Relaxed crystal structures

SrMg6In6 (Immm), relaxed in r2SCAN:
{"group": "Immm", "cell": {"a": 6.171, "b": 9.843, "c": 10.474}, "sites": [["Sr", "2a", 0, 0, 0], ["Mg", "4h", 0, 0.2611, 0.5], ["Mg", "8k", 0.25, 0.25, 0.25], ["In", "4g", 0, 0.3504, 0], ["In", "4i", 0, 0, 0.346], ["In", "4j", 0.5, 0, 0.1817]]}

Sr11Mg2Si10 (C2/m), relaxed in r2SCAN:
{"group": "C2/m", "cell": {"a": 19.676, "b": 4.758, "c": 14.852, "beta": 112.03}, "sites": [["Sr", "2a", 0, 0, 0], ["Sr", "4i", 0.0718, 0, 0.4426], ["Sr", "4i", 0.1442, 0, 0.7163], ["Sr", "4i", 0.2942, 0, 0.6224], ["Sr", "4i", 0.3426, 0, 0.8956], ["Sr", "4i", 0.4828, 0, 0.1975], ["Mg", "4i", 0.28, 0, 0.0828], ["Si", "4i", 0.1112, 0, 0.2366], ["Si", "4i", 0.1434, 0, 0.9298], ["Si", "4i", 0.2398, 0, 0.2531], ["Si", "4i", 0.3306, 0, 0.4203], ["Si", "4i", 0.4544, 0, 0.4163]]}

Sr5In3 (I4/mcm), relaxed in revTPSS:
{"group": "I4/mcm", "cell": {"a": 8.72, "c": 16.355}, "sites": [["Sr", "4c", 0, 0, 0], ["Sr", "16l", 0.1751, 0.6751, 0.1454], ["In", "4a", 0, 0, 0.25], ["In", "8h", 0.3849, 0.8849, 0]]}

YMgSn (P-62m), relaxed in r2SCAN:
{"group": "P-62m", "cell": {"a": 7.71, "c": 4.447}, "sites": [["Y", "3f", 0.4051, 0, 0], ["Mg", "3g", 0.7489, 0, 0.5], ["Sn", "1a", 0, 0, 0], ["Sn", "2d", "1/3", "2/3", 0.5]]}

Sr3In4Al2 (Cm), relaxed in r2SCAN:
{"group": "Cm", "cell": {"a": 11.576, "b": 5, "c": 18.3, "beta": 106.69}, "sites": [["Sr", "2a", 0, 0, 0], ["Sr", "2a", 0.1066, 0, 0.8014], ["Sr", "2a", 0.3305, 0, 0.6642], ["Sr", "2a", 0.4375, 0, 0.4664], ["Sr", "2a", 0.6634, 0, 0.3297], ["Sr", "2a", 0.7724, 0, 0.1346], ["In", "2a", 0.1346, 0, 0.4746], ["In", "2a", 0.2957, 0, 0.9913], ["In", "2a", 0.4346, 0, 0.8679], ["In", "2a", 0.4754, 0, 0.1462], ["In", "2a", 0.626, 0, 0.6558], ["In", "2a", 0.7652, 0, 0.5326], ["In", "2a", 0.8043, 0, 0.8102], ["In", "2a", 0.96, 0, 0.3182], ["Al", "2a", 0.0159, 0, 0.5973], ["Al", "2a", 0.0961, 0, 0.2013], ["Al", "2a", 0.3399, 0, 0.2634], ["Al", "2a", 0.6853, 0, 0.9324]]}
